Relaxed structures from a DFT study of an adlayer of atomic P on Al/Ni-terminated NiAl(110)

They can include metastable forms and reference structures, such as a clean host or a free molecule. Learned potentials proposed many of the starting structures, and made any amorphous part.

A slab (Al32Ni32P10), relaxed in rev-vdW-DF2 with the first 32 atoms held:
74
Lattice="9.9787 0 0 -3.3262 9.408 0 0 0 22.5" pbc="T T F"
Ni 0 0 6
Al 2.495 0 6
Ni 4.989 0 6
Al 7.484 0 6
Al -0.832 2.352 6
Ni 1.663 2.352 6
Al 4.158 2.352 6
Ni 6.652 2.352 6
Ni -1.663 4.704 6
Al 0.832 4.704 6
Ni 3.326 4.704 6
Al 5.821 4.704 6
Al -2.495 7.056 6
Ni 0 7.056 6
Al 2.495 7.056 6
Ni 4.989 7.056 6
Al 0.832 1.176 8.037
Ni 3.326 1.176 8.037
Al 5.821 1.176 8.037
Ni 8.316 1.176 8.037
Ni 0 3.528 8.037
Al 2.495 3.528 8.037
Ni 4.989 3.528 8.037
Al 7.484 3.528 8.037
Al -0.832 5.88 8.037
Ni 1.663 5.88 8.037
Al 4.158 5.88 8.037
Ni 6.653 5.88 8.037
Ni -1.663 8.232 8.037
Al 0.832 8.232 8.037
Ni 3.326 8.232 8.037
Al 5.821 8.232 8.037
Al 2.509 0.004 10.046
Al 7.502 0.007 10.022
Al 9.149 2.331 9.993
Al 0.826 4.717 9.993
Ni 4.985 0.023 10.136
Ni 1.676 2.332 10.079
Al 4.171 2.374 10.055
Ni 6.645 2.358 10.103
Ni 3.326 4.711 10.109
Al 5.801 4.688 10.052
Ni 8.3 4.72 10.079
Ni 4.994 7.036 10.143
Al 7.473 7.046 10.054
Ni -0.015 7.086 10.112
Al 2.483 7.059 10.057
Ni -3.302 9.367 10.105
Ni -0.005 3.527 11.919
Ni 3.381 1.202 12.034
Ni 6.573 5.836 12.043
Ni 3.372 8.32 12.033
Al 0.876 1.129 12.14
Ni 8.328 1.244 12.069
Al 2.444 3.52 12.121
Al 7.538 3.518 12.117
Ni 1.584 5.742 12.085
Ni -1.651 8.242 12.075
Al 5.884 1.206 12.202
Ni 4.982 3.547 12.162
Al -0.895 5.924 12.155
Al 4.055 5.895 12.19
Al 0.889 8.23 12.19
Al 5.812 8.217 12.213
P 2.438 7.082 13.718
P -0.444 2.273 13.783
P 0.413 4.715 13.794
P 4.272 9.402 13.788
P 7.31 7.119 13.875
P -0.607 9.305 13.867
P 2.825 2.122 14.125
P 7.117 4.895 14.12
P 5.026 2.429 14.275
P 4.914 4.625 14.277

A slab (Al32Ni32P10), relaxed in rev-vdW-DF2 with the first 32 atoms held:
74
Lattice="9.9787 0 0 -3.3262 9.408 0 0 0 22.5" pbc="T T F"
Ni 0 0 6
Al 2.495 0 6
Ni 4.989 0 6
Al 7.484 0 6
Al -0.832 2.352 6
Ni 1.663 2.352 6
Al 4.158 2.352 6
Ni 6.652 2.352 6
Ni -1.663 4.704 6
Al 0.832 4.704 6
Ni 3.326 4.704 6
Al 5.821 4.704 6
Al -2.495 7.056 6
Ni 0 7.056 6
Al 2.495 7.056 6
Ni 4.989 7.056 6
Al 0.832 1.176 8.037
Ni 3.326 1.176 8.037
Al 5.821 1.176 8.037
Ni 8.316 1.176 8.037
Ni 0 3.528 8.037
Al 2.495 3.528 8.037
Ni 4.989 3.528 8.037
Al 7.484 3.528 8.037
Al -0.832 5.88 8.037
Ni 1.663 5.88 8.037
Al 4.158 5.88 8.037
Ni 6.653 5.88 8.037
Ni -1.663 8.232 8.037
Al 0.832 8.232 8.037
Ni 3.326 8.232 8.037
Al 5.821 8.232 8.037
Al 2.513 0.003 9.995
Al 7.486 0.015 10.048
Al 4.16 2.337 10.039
Al 5.819 4.72 10.036
Al 7.466 7.053 9.995
Ni 9.957 0.007 10.077
Al -0.819 2.374 10.053
Ni 1.663 2.357 10.104
Ni 6.674 2.355 10.14
Ni -1.662 4.7 10.106
Al 0.819 4.682 10.053
Ni 3.303 4.701 10.14
Ni 0.021 7.048 10.078
Al 2.493 7.041 10.052
Ni 4.948 7.063 10.109
Ni 1.704 9.401 10.109
Ni -1.664 8.235 11.921
Ni 8.322 1.25 12.035
Ni 4.994 3.535 12.024
Ni 1.65 5.799 12.04
Al 0.848 1.13 12.112
Ni 3.245 1.095 12.087
Al -0.853 5.93 12.117
Ni 6.726 5.952 12.083
Al 0.895 8.194 12.143
Ni 3.329 8.238 12.078
Al 5.761 8.268 12.143
Al 5.813 1.211 12.204
Al 2.517 3.445 12.197
Ni -0.001 3.53 12.164
Al 7.466 3.608 12.199
Al 4.16 5.849 12.203
P 4.204 2.293 13.754
P 5.772 4.766 13.759
P 7.305 7.423 13.789
P -0.651 9.03 13.791
P 7.34 0.165 13.873
P 2.64 6.9 13.868
P 9.389 1.048 14.117
P 0.59 6.022 14.123
P -1.052 3.219 14.281
P 1.055 3.85 14.276

A slab (Al32Ni32P10), relaxed in rev-vdW-DF2 with the first 32 atoms held:
74
Lattice="9.9787 0 0 -3.3262 9.408 0 0 0 22.5" pbc="T T F"
Ni 0 0 6
Al 2.495 0 6
Ni 4.989 0 6
Al 7.484 0 6
Al -0.832 2.352 6
Ni 1.663 2.352 6
Al 4.158 2.352 6
Ni 6.652 2.352 6
Ni -1.663 4.704 6
Al 0.832 4.704 6
Ni 3.326 4.704 6
Al 5.821 4.704 6
Al -2.495 7.056 6
Ni 0 7.056 6
Al 2.495 7.056 6
Ni 4.989 7.056 6
Al 0.832 1.176 8.037
Ni 3.326 1.176 8.037
Al 5.821 1.176 8.037
Ni 8.316 1.176 8.037
Ni 0 3.528 8.037
Al 2.495 3.528 8.037
Ni 4.989 3.528 8.037
Al 7.484 3.528 8.037
Al -0.832 5.88 8.037
Ni 1.663 5.88 8.037
Al 4.158 5.88 8.037
Ni 6.653 5.88 8.037
Ni -1.663 8.232 8.037
Al 0.832 8.232 8.037
Ni 3.326 8.232 8.037
Al 5.821 8.232 8.037
Al 4.19 2.359 10.016
Al 0.869 4.728 10.034
Al 5.862 4.725 10.013
Al 2.454 7.034 10.012
Al 7.447 7.032 10.034
Al 4.126 9.401 10.016
Al 2.45 0.006 10.071
Ni 4.938 0.007 10.098
Al -0.787 2.346 10.07
Ni 6.704 2.345 10.098
Ni 1.683 2.366 10.142
Ni -1.623 4.688 10.086
Ni 3.36 4.688 10.103
Ni -0.04 7.072 10.086
Ni 4.956 7.072 10.103
Ni 6.633 9.394 10.142
Ni 5.125 3.569 11.948
Ni 3.191 8.189 11.948
Ni 8.238 1.112 12.036
Ni 3.408 1.241 12.037
Ni 0.245 3.642 12.104
Al -0.832 5.88 12.089
Al 4.158 5.88 12.108
Ni -1.909 8.117 12.105
Al 0.832 1.176 12.214
Al 5.822 1.175 12.22
Al 2.635 3.55 12.202
Al 7.651 3.479 12.153
Ni 6.64 5.832 12.165
Ni 1.677 5.926 12.164
Al 5.68 8.211 12.203
Al 0.665 8.281 12.153
P 2.377 0.028 13.717
P -0.712 2.325 13.719
P 4.269 2.526 13.84
P 4.041 9.238 13.839
P 6.088 4.041 13.982
P 0.514 4.878 13.954
P -2.181 6.882 13.955
P 2.227 7.716 13.979
P 2.721 5.513 14.242
P 5.591 6.243 14.242

A slab (Al32Ni32P10), relaxed in rev-vdW-DF2 with the first 32 atoms held:
74
Lattice="9.9787 0 0 -3.3262 9.408 0 0 0 22.5" pbc="T T F"
Ni 0 0 6
Al 2.495 0 6
Ni 4.989 0 6
Al 7.484 0 6
Al -0.832 2.352 6
Ni 1.663 2.352 6
Al 4.158 2.352 6
Ni 6.652 2.352 6
Ni -1.663 4.704 6
Al 0.832 4.704 6
Ni 3.326 4.704 6
Al 5.821 4.704 6
Al -2.495 7.056 6
Ni 0 7.056 6
Al 2.495 7.056 6
Ni 4.989 7.056 6
Al 0.832 1.176 8.037
Ni 3.326 1.176 8.037
Al 5.821 1.176 8.037
Ni 8.316 1.176 8.037
Ni 0 3.528 8.037
Al 2.495 3.528 8.037
Ni 4.989 3.528 8.037
Al 7.484 3.528 8.037
Al -0.832 5.88 8.037
Ni 1.663 5.88 8.037
Al 4.158 5.88 8.037
Ni 6.653 5.88 8.037
Ni -1.663 8.232 8.037
Al 0.832 8.232 8.037
Ni 3.326 8.232 8.037
Al 5.821 8.232 8.037
Al 0.816 4.705 9.993
Al 5.822 4.689 10.044
Al 2.515 7.062 9.993
Al 4.156 9.388 10.022
Ni 0.02 0.003 10.142
Al 2.503 0.024 10.052
Ni 4.981 0.005 10.104
Ni 1.656 2.35 10.108
Al 4.141 2.332 10.056
Ni 6.629 2.348 10.136
Al 9.14 2.362 10.057
Ni 3.349 4.7 10.078
Ni 8.282 4.709 10.112
Ni 5.036 7.047 10.104
Al -2.489 7.07 10.055
Ni -0.021 7.066 10.08
Ni 1.662 5.883 11.917
Ni 8.245 1.102 12.032
Ni 4.986 3.47 12.034
Ni -1.647 8.323 12.043
Ni 0.106 3.649 12.086
Al 2.487 3.578 12.118
Al 4.217 5.854 12.14
Ni 6.648 5.86 12.076
Al 0.86 8.184 12.12
Ni 3.267 8.197 12.072
Al 5.811 1.107 12.201
Ni 3.303 1.176 12.162
Al 0.782 1.267 12.191
Al 7.506 3.475 12.192
Al -0.894 5.925 12.155
Al 5.831 8.246 12.21
P 9.104 2.397 13.719
P 0.683 5.095 13.792
P 2.696 6.712 13.784
P 4.203 9.305 13.787
P 5.989 4.527 13.873
P 7.359 7.201 13.872
P 3.928 3.677 14.122
P -0.583 8.114 14.122
P 2.266 0.874 14.278
P 4.374 1.501 14.275

A slab (Al32Ni32P12), relaxed in rev-vdW-DF2 with the first 32 atoms held:
76
Lattice="9.9787 0 0 -3.3262 9.408 0 0 0 22.5" pbc="T T F"
Ni 0 0 6
Al 2.495 0 6
Ni 4.989 0 6
Al 7.484 0 6
Al -0.832 2.352 6
Ni 1.663 2.352 6
Al 4.158 2.352 6
Ni 6.652 2.352 6
Ni -1.663 4.704 6
Al 0.832 4.704 6
Ni 3.326 4.704 6
Al 5.821 4.704 6
Al -2.495 7.056 6
Ni 0 7.056 6
Al 2.495 7.056 6
Ni 4.989 7.056 6
Al 0.832 1.176 8.037
Ni 3.326 1.176 8.037
Al 5.821 1.176 8.037
Ni 8.316 1.176 8.037
Ni 0 3.528 8.037
Al 2.495 3.528 8.037
Ni 4.989 3.528 8.037
Al 7.484 3.528 8.037
Al -0.832 5.88 8.037
Ni 1.663 5.88 8.037
Al 4.158 5.88 8.037
Ni 6.653 5.88 8.037
Ni -1.663 8.232 8.037
Al 0.832 8.232 8.037
Ni 3.326 8.232 8.037
Al 5.821 8.232 8.037
Al 2.504 0.011 10.025
Al 0.822 4.693 10.025
Al 5.83 4.715 10.025
Al 4.148 9.397 10.025
Ni 4.989 -0.001 10.098
Ni 9.978 -0.001 10.102
Al 4.154 2.345 10.051
Al -0.827 2.358 10.051
Ni 1.664 2.353 10.106
Ni 6.653 2.353 10.118
Ni -1.664 4.703 10.099
Ni 3.325 4.703 10.102
Al 7.48 7.049 10.051
Ni 0.001 7.057 10.118
Al 2.499 7.062 10.051
Ni 4.99 7.057 10.106
Ni 8.271 1.086 12.065
Al 0.786 1.207 12.131
Al 5.776 1.197 12.09
Al 2.54 3.497 12.132
Al 7.529 3.507 12.09
Ni 5.033 3.618 12.063
Ni 1.619 5.791 12.065
Al -0.877 5.901 12.09
Al 4.112 5.911 12.131
Al 0.877 8.211 12.09
Al 5.866 8.201 12.132
Ni -1.62 8.322 12.063
Ni 3.231 1.113 12.186
Ni 0.095 3.592 12.187
Ni 6.558 5.817 12.186
Ni 3.42 8.294 12.187
P 9.125 2.284 13.811
P 4.182 2.419 13.81
P 2.473 6.988 13.812
P -2.47 7.123 13.81
P 7.582 0.052 13.923
P 5.725 4.65 13.921
P 0.931 4.758 13.923
P -0.927 9.353 13.922
P 0.629 0.918 15.044
P 2.701 3.784 15.044
P 3.956 5.623 15.044
P 6.027 8.488 15.044

A slab (Al32Ni32P12), relaxed in rev-vdW-DF2 with the first 32 atoms held:
76
Lattice="9.9787 0 0 -3.3262 9.408 0 0 0 22.5" pbc="T T F"
Ni 0 0 6
Al 2.495 0 6
Ni 4.989 0 6
Al 7.484 0 6
Al -0.832 2.352 6
Ni 1.663 2.352 6
Al 4.158 2.352 6
Ni 6.652 2.352 6
Ni -1.663 4.704 6
Al 0.832 4.704 6
Ni 3.326 4.704 6
Al 5.821 4.704 6
Al -2.495 7.056 6
Ni 0 7.056 6
Al 2.495 7.056 6
Ni 4.989 7.056 6
Al 0.832 1.176 8.037
Ni 3.326 1.176 8.037
Al 5.821 1.176 8.037
Ni 8.316 1.176 8.037
Ni 0 3.528 8.037
Al 2.495 3.528 8.037
Ni 4.989 3.528 8.037
Al 7.484 3.528 8.037
Al -0.832 5.88 8.037
Ni 1.663 5.88 8.037
Al 4.158 5.88 8.037
Ni 6.653 5.88 8.037
Ni -1.663 8.232 8.037
Al 0.832 8.232 8.037
Ni 3.326 8.232 8.037
Al 5.821 8.232 8.037
Al 9.126 2.349 10.031
Al 0.832 4.727 10.002
Al 2.517 7.088 10.023
Al 4.132 9.372 10.027
Al 2.471 0.016 10.07
Ni 4.95 0.028 10.108
Ni 6.629 2.329 10.125
Ni 1.631 2.369 10.068
Al 4.141 2.363 10.073
Ni 3.36 4.72 10.069
Al 5.841 4.68 10.082
Ni 8.31 4.71 10.101
Ni 5.031 7.021 10.091
Al -2.473 7.05 10.083
Ni 0.006 7.092 10.112
Ni 6.639 9.381 10.088
Ni 8.234 1.058 12.021
Ni 0.105 3.545 12.024
Ni 1.727 5.924 11.967
Al 5.776 1.149 12.139
Al 0.709 1.21 12.1
Ni 3.191 1.253 12.101
Al 7.538 3.49 12.1
Al 2.479 3.603 12.082
Al -0.791 5.883 12.095
Al 4.219 5.853 12.108
Al 5.846 8.167 12.107
Al 0.831 8.271 12.124
Ni 5.045 3.482 12.181
Ni 6.724 5.823 12.193
Ni -1.613 8.225 12.182
Ni 3.335 8.196 12.161
P 8.965 2.424 13.737
P 0.69 4.975 13.796
P 2.668 6.547 13.935
P 4.57 9.304 13.917
P 2.03 0.693 14.086
P 3.292 2.512 14.112
P 7.248 7.386 14.14
P 5.413 4.734 14.156
P 2.339 8.794 14.203
P 5.513 2.477 14.294
P 7.62 5.161 14.253
P -0.545 8.004 14.287

A slab (Al32Ni32P12), relaxed in rev-vdW-DF2 with the first 32 atoms held:
76
Lattice="9.9787 0 0 -3.3262 9.408 0 0 0 22.5" pbc="T T F"
Ni 0 0 6
Al 2.495 0 6
Ni 4.989 0 6
Al 7.484 0 6
Al -0.832 2.352 6
Ni 1.663 2.352 6
Al 4.158 2.352 6
Ni 6.652 2.352 6
Ni -1.663 4.704 6
Al 0.832 4.704 6
Ni 3.326 4.704 6
Al 5.821 4.704 6
Al -2.495 7.056 6
Ni 0 7.056 6
Al 2.495 7.056 6
Ni 4.989 7.056 6
Al 0.832 1.176 8.037
Ni 3.326 1.176 8.037
Al 5.821 1.176 8.037
Ni 8.316 1.176 8.037
Ni 0 3.528 8.037
Al 2.495 3.528 8.037
Ni 4.989 3.528 8.037
Al 7.484 3.528 8.037
Al -0.832 5.88 8.037
Ni 1.663 5.88 8.037
Al 4.158 5.88 8.037
Ni 6.653 5.88 8.037
Ni -1.663 8.232 8.037
Al 0.832 8.232 8.037
Ni 3.326 8.232 8.037
Al 5.821 8.232 8.037
Al 2.491 0.002 10.047
Al -0.828 2.35 10.047
Al 4.163 2.363 10.048
Al 0.828 4.706 10.047
Al 5.816 4.693 10.047
Al -2.491 7.054 10.047
Al 2.5 7.067 10.048
Al 4.153 9.397 10.047
Ni 4.995 0.011 10.098
Ni 6.647 2.341 10.098
Ni 1.674 2.36 10.102
Ni 3.332 4.715 10.098
Ni 8.306 4.696 10.102
Ni 4.984 7.045 10.098
Ni 0.011 7.064 10.102
Ni 6.642 9.4 10.102
Ni 8.327 1.129 12.074
Al 0.831 1.177 12.085
Ni 3.313 1.222 12.075
Al 5.82 1.177 12.113
Ni 0 3.528 12.064
Al 2.509 3.55 12.105
Al 7.471 3.506 12.106
Ni 6.665 5.834 12.074
Al -0.831 5.881 12.086
Ni 1.65 5.926 12.075
Al 4.157 5.881 12.112
Ni -1.663 8.233 12.064
Al 5.808 8.21 12.106
Al 0.845 8.254 12.105
Ni 4.99 3.529 12.161
Ni 3.327 8.233 12.16
P 7.201 0.215 13.928
P 4.44 2.141 13.929
P 5.538 4.92 13.928
P 2.779 6.844 13.929
P -1.047 3.128 14.133
P 1.051 3.933 14.131
P -2.71 7.832 14.133
P -0.613 8.637 14.131
P 9.338 0.925 14.174
P 2.305 1.432 14.176
P 7.675 5.629 14.175
P 0.643 6.136 14.177

A slab (Al32Ni32P12), relaxed in rev-vdW-DF2 with the first 32 atoms held:
76
Lattice="9.9787 0 0 -3.3262 9.408 0 0 0 22.5" pbc="T T F"
Ni 0 0 6
Al 2.495 0 6
Ni 4.989 0 6
Al 7.484 0 6
Al -0.832 2.352 6
Ni 1.663 2.352 6
Al 4.158 2.352 6
Ni 6.652 2.352 6
Ni -1.663 4.704 6
Al 0.832 4.704 6
Ni 3.326 4.704 6
Al 5.821 4.704 6
Al -2.495 7.056 6
Ni 0 7.056 6
Al 2.495 7.056 6
Ni 4.989 7.056 6
Al 0.832 1.176 8.037
Ni 3.326 1.176 8.037
Al 5.821 1.176 8.037
Ni 8.316 1.176 8.037
Ni 0 3.528 8.037
Al 2.495 3.528 8.037
Ni 4.989 3.528 8.037
Al 7.484 3.528 8.037
Al -0.832 5.88 8.037
Ni 1.663 5.88 8.037
Al 4.158 5.88 8.037
Ni 6.653 5.88 8.037
Ni -1.663 8.232 8.037
Al 0.832 8.232 8.037
Ni 3.326 8.232 8.037
Al 5.821 8.232 8.037
Al 9.126 2.345 10.001
Al 0.827 4.724 10.032
Al 2.521 7.093 10.026
Al 4.135 9.377 10.023
Al 2.48 0.013 10.073
Ni 4.95 0.028 10.109
Ni 6.621 2.335 10.111
Ni 1.637 2.377 10.068
Al 4.136 2.37 10.07
Ni 3.347 4.726 10.088
Al 5.833 4.686 10.082
Ni 8.308 4.708 10.1
Al -2.466 7.045 10.082
Ni 5.036 7.029 10.092
Ni 0.013 7.085 10.125
Ni 6.648 9.371 10.068
Ni 8.301 1.105 11.965
Ni 0.016 3.415 12.026
Ni 1.749 6 12.022
Al 0.761 1.163 12.08
Al 5.787 1.163 12.124
Ni 3.213 1.281 12.101
Al 7.494 3.49 12.094
Al 2.421 3.634 12.1
Al -0.775 5.839 12.1
Al 4.228 5.878 12.107
Al 5.867 8.184 12.109
Al 0.842 8.284 12.139
Ni 5.012 3.483 12.183
Ni 6.731 5.831 12.191
Ni -1.601 8.191 12.181
Ni 3.362 8.236 12.16
P 0.707 4.845 13.734
P 8.841 2.398 13.799
P 8.027 0.011 13.934
P 2.735 6.704 13.916
P 2.057 0.764 14.11
P 3.354 2.561 14.086
P 5.436 4.819 14.141
P 7.322 7.432 14.158
P 2.474 8.976 14.204
P 5.581 2.553 14.287
P 7.658 5.21 14.252
P -0.495 8.09 14.295

A slab (Al32Ni32P14), relaxed in rev-vdW-DF2 with the first 32 atoms held:
78
Lattice="9.9787 0 0 -3.3262 9.408 0 0 0 22.5" pbc="T T F"
Ni 0 0 6
Al 2.495 0 6
Ni 4.989 0 6
Al 7.484 0 6
Al -0.832 2.352 6
Ni 1.663 2.352 6
Al 4.158 2.352 6
Ni 6.652 2.352 6
Ni -1.663 4.704 6
Al 0.832 4.704 6
Ni 3.326 4.704 6
Al 5.821 4.704 6
Al -2.495 7.056 6
Ni 0 7.056 6
Al 2.495 7.056 6
Ni 4.989 7.056 6
Al 0.832 1.176 8.037
Ni 3.326 1.176 8.037
Al 5.821 1.176 8.037
Ni 8.316 1.176 8.037
Ni 0 3.528 8.037
Al 2.495 3.528 8.037
Ni 4.989 3.528 8.037
Al 7.484 3.528 8.037
Al -0.832 5.88 8.037
Ni 1.663 5.88 8.037
Al 4.158 5.88 8.037
Ni 6.653 5.88 8.037
Ni -1.663 8.232 8.037
Al 0.832 8.232 8.037
Ni 3.326 8.232 8.037
Al 5.821 8.232 8.037
Al 7.502 0.006 10.042
Al -0.815 2.333 10.041
Al 4.196 2.353 10.025
Al 0.852 4.698 10.037
Al 5.827 4.688 10.035
Al 2.471 7.03 10.014
Al -2.495 7.061 10.04
Ni 0.019 0.006 10.095
Ni 1.718 2.351 10.111
Ni 6.681 2.362 10.074
Ni -1.646 4.727 10.146
Ni 3.349 4.704 10.131
Ni -0.031 7.018 10.133
Ni 4.955 7.024 10.117
Al -0.823 9.392 10.052
Ni 1.684 9.388 10.106
Ni 0.014 3.495 11.995
Ni 6.648 5.872 12.037
Al 5.76 8.25 11.993
Al 5.939 1.148 12.062
Al 0.946 1.154 12.08
Ni 3.462 1.264 12.102
Al 2.561 3.534 12.128
Al 7.559 3.504 12.104
Ni 1.617 5.952 12.09
Ni 3.2 8.172 12.062
Al 0.712 8.267 12.069
Ni 5.083 3.427 12.16
Al 4.163 5.844 12.185
Ni -1.801 8.138 12.237
Al -0.793 5.823 12.31
Ni 8.517 1.278 12.36
P 4.191 9.255 13.737
P 2.626 0.015 13.812
P 2.307 7.121 13.823
P 4.411 2.17 13.931
P 1.166 4.351 13.865
P 6.02 4.62 13.856
P 7.103 7.003 13.899
P -0.558 2.645 13.997
P -1.113 5.907 14.818
P 4.05 5.956 14.752
P 5.845 0.766 15.098
P 7.854 3.948 15.089
P 1.055 8.497 15.132
P 5.312 7.719 15.178

A slab (Al32Ni32P14), relaxed in rev-vdW-DF2 with the first 32 atoms held:
78
Lattice="9.9787 0 0 -3.3262 9.408 0 0 0 22.5" pbc="T T F"
Ni 0 0 6
Al 2.495 0 6
Ni 4.989 0 6
Al 7.484 0 6
Al -0.832 2.352 6
Ni 1.663 2.352 6
Al 4.158 2.352 6
Ni 6.652 2.352 6
Ni -1.663 4.704 6
Al 0.832 4.704 6
Ni 3.326 4.704 6
Al 5.821 4.704 6
Al -2.495 7.056 6
Ni 0 7.056 6
Al 2.495 7.056 6
Ni 4.989 7.056 6
Al 0.832 1.176 8.037
Ni 3.326 1.176 8.037
Al 5.821 1.176 8.037
Ni 8.316 1.176 8.037
Ni 0 3.528 8.037
Al 2.495 3.528 8.037
Ni 4.989 3.528 8.037
Al 7.484 3.528 8.037
Al -0.832 5.88 8.037
Ni 1.663 5.88 8.037
Al 4.158 5.88 8.037
Ni 6.653 5.88 8.037
Ni -1.663 8.232 8.037
Al 0.832 8.232 8.037
Ni 3.326 8.232 8.037
Al 5.821 8.232 8.037
Al -0.818 2.316 10.007
Al 4.145 2.388 10.007
Al 5.816 4.71 10.02
Al -2.493 7.048 10.043
Al 2.493 7.064 10.043
Al 4.163 9.402 10.021
Al 2.472 0.002 10.052
Ni 4.979 0.02 10.061
Ni 6.653 2.352 10.079
Ni -1.652 4.684 10.061
Al 0.855 4.702 10.052
Ni 0 7.056 10.093
Ni 1.663 2.352 10.169
Ni 3.342 4.76 10.153
Ni 4.99 7.056 10.23
Ni 6.638 9.351 10.153
Al -0.74 5.77 12.033
Ni 6.767 5.776 12.041
Al 0.741 8.341 12.033
Ni 3.213 8.335 12.041
Al 0.868 1.058 12.118
Al 5.772 1.229 12.082
Ni 8.291 1.194 12.077
Ni 3.35 1.373 12.093
Ni -0.023 3.332 12.093
Ni 5.016 3.509 12.075
Al 7.534 3.474 12.082
Al 2.459 3.646 12.117
Al 4.188 5.901 12.243
Ni 1.698 6.101 12.246
Ni -1.698 8.009 12.246
Al 5.791 8.211 12.243
P 2.628 -0.001 13.752
P 0.699 4.704 13.753
P 7.3 0.167 13.85
P -0.739 2.176 13.899
P 4.066 2.531 13.899
P 6.005 4.535 13.851
P 7.496 6.72 13.905
P 2.483 7.391 13.905
P 4.24 6.212 14.777
P 5.74 7.897 14.777
P 5.573 1.156 15.012
P 7.732 3.548 15.013
P -1.038 5.415 15.143
P 1.037 8.697 15.143

A slab (Al32Ni32P14), relaxed in rev-vdW-DF2 with the first 32 atoms held:
78
Lattice="9.9787 0 0 -3.3262 9.408 0 0 0 22.5" pbc="T T F"
Ni 0 0 6
Al 2.495 0 6
Ni 4.989 0 6
Al 7.484 0 6
Al -0.832 2.352 6
Ni 1.663 2.352 6
Al 4.158 2.352 6
Ni 6.652 2.352 6
Ni -1.663 4.704 6
Al 0.832 4.704 6
Ni 3.326 4.704 6
Al 5.821 4.704 6
Al -2.495 7.056 6
Ni 0 7.056 6
Al 2.495 7.056 6
Ni 4.989 7.056 6
Al 0.832 1.176 8.037
Ni 3.326 1.176 8.037
Al 5.821 1.176 8.037
Ni 8.316 1.176 8.037
Ni 0 3.528 8.037
Al 2.495 3.528 8.037
Ni 4.989 3.528 8.037
Al 7.484 3.528 8.037
Al -0.832 5.88 8.037
Ni 1.663 5.88 8.037
Al 4.158 5.88 8.037
Ni 6.653 5.88 8.037
Ni -1.663 8.232 8.037
Al 0.832 8.232 8.037
Ni 3.326 8.232 8.037
Al 5.821 8.232 8.037
Al 4.176 2.313 10.04
Al -0.825 2.375 10.029
Al 0.847 4.679 10.028
Al 5.828 4.691 10.048
Al 2.514 7.016 10.005
Al -2.476 7.088 10.022
Al -0.813 9.392 10.045
Al 4.171 9.404 10.045
Ni 0.026 0.065 10.094
Ni 6.676 2.345 10.123
Ni 3.342 4.633 10.101
Ni -1.65 4.751 10.115
Ni -0.002 7.022 10.145
Ni 5.004 7.039 10.126
Ni 1.684 9.361 10.079
Ni 1.667 2.318 10.16
Ni 1.688 5.876 12.014
Al 5.815 8.34 11.987
Ni 3.405 1.104 12.118
Al 5.873 1.063 12.061
Ni -0.039 3.533 12.055
Al 2.509 3.455 12.145
Al 7.399 3.666 12.061
Al 4.225 5.738 12.074
Ni 6.674 6.107 12.101
Ni 3.344 7.995 12.126
Ni -1.595 8.197 12.127
Al 0.902 8.155 12.111
Al 0.862 1.168 12.226
Ni 8.29 1.414 12.167
Ni 4.938 3.291 12.208
Al -0.772 5.846 12.278
P 5.898 4.694 13.735
P 4.241 9.342 13.676
P -0.898 2.672 13.883
P 1.256 4.532 13.882
P 2.539 6.731 13.908
P 7.345 7.306 13.892
P -0.555 9.264 13.909
P 4.324 2.009 13.99
P 0.645 1.207 14.77
P -1.065 5.877 14.797
P 5.83 0.604 15.079
P 7.709 4.04 15.117
P 1.18 8.214 15.055
P 6.054 8.824 15.147

A slab (Al32Ni32P14), relaxed in rev-vdW-DF2 with the first 32 atoms held:
78
Lattice="9.9787 0 0 -3.3262 9.408 0 0 0 22.5" pbc="T T F"
Ni 0 0 6
Al 2.495 0 6
Ni 4.989 0 6
Al 7.484 0 6
Al -0.832 2.352 6
Ni 1.663 2.352 6
Al 4.158 2.352 6
Ni 6.652 2.352 6
Ni -1.663 4.704 6
Al 0.832 4.704 6
Ni 3.326 4.704 6
Al 5.821 4.704 6
Al -2.495 7.056 6
Ni 0 7.056 6
Al 2.495 7.056 6
Ni 4.989 7.056 6
Al 0.832 1.176 8.037
Ni 3.326 1.176 8.037
Al 5.821 1.176 8.037
Ni 8.316 1.176 8.037
Ni 0 3.528 8.037
Al 2.495 3.528 8.037
Ni 4.989 3.528 8.037
Al 7.484 3.528 8.037
Al -0.832 5.88 8.037
Ni 1.663 5.88 8.037
Al 4.158 5.88 8.037
Ni 6.653 5.88 8.037
Ni -1.663 8.232 8.037
Al 0.832 8.232 8.037
Ni 3.326 8.232 8.037
Al 5.821 8.232 8.037
Al 7.49 0.013 10.012
Al -0.816 2.352 10.02
Al 0.857 4.663 10.041
Al 5.827 4.717 10.012
Al -2.479 7.056 10.02
Al -0.806 9.367 10.041
Ni 5.008 0.003 10.134
Ni 1.675 2.295 10.114
Al 4.16 2.35 10.055
Ni 6.664 2.374 10.107
Ni -1.66 4.695 10.112
Ni 3.345 4.707 10.134
Ni 0.012 6.999 10.114
Al 2.497 7.054 10.055
Ni 5.001 7.078 10.107
Ni -3.323 9.399 10.112
Ni 8.322 1.196 12.037
Ni 6.659 5.899 12.037
Al 0.888 1.042 12.12
Al 5.74 1.32 12.076
Ni 0.118 3.378 12.109
Al 2.582 3.401 12.085
Al 7.502 3.536 12.133
Ni 4.999 3.788 12.124
Al -0.775 5.746 12.12
Al 4.077 6.024 12.075
Ni -1.545 8.082 12.108
Al 0.919 8.104 12.085
Al 5.839 8.24 12.133
Ni 3.336 8.491 12.125
Ni 3.286 0.933 12.22
Ni 1.623 5.638 12.219
P 4.282 2.346 13.766
P 2.62 7.05 13.767
P 7.367 0.337 13.895
P -0.681 2.159 13.877
P 5.704 5.041 13.895
P -2.343 6.863 13.876
P 0.699 4.535 13.995
P -0.963 9.238 13.995
P 7.463 3.587 14.639
P 5.802 8.29 14.639
P 0.607 0.721 15.077
P 6.063 1.701 15.087
P -1.057 5.427 15.077
P 4.4 6.405 15.087
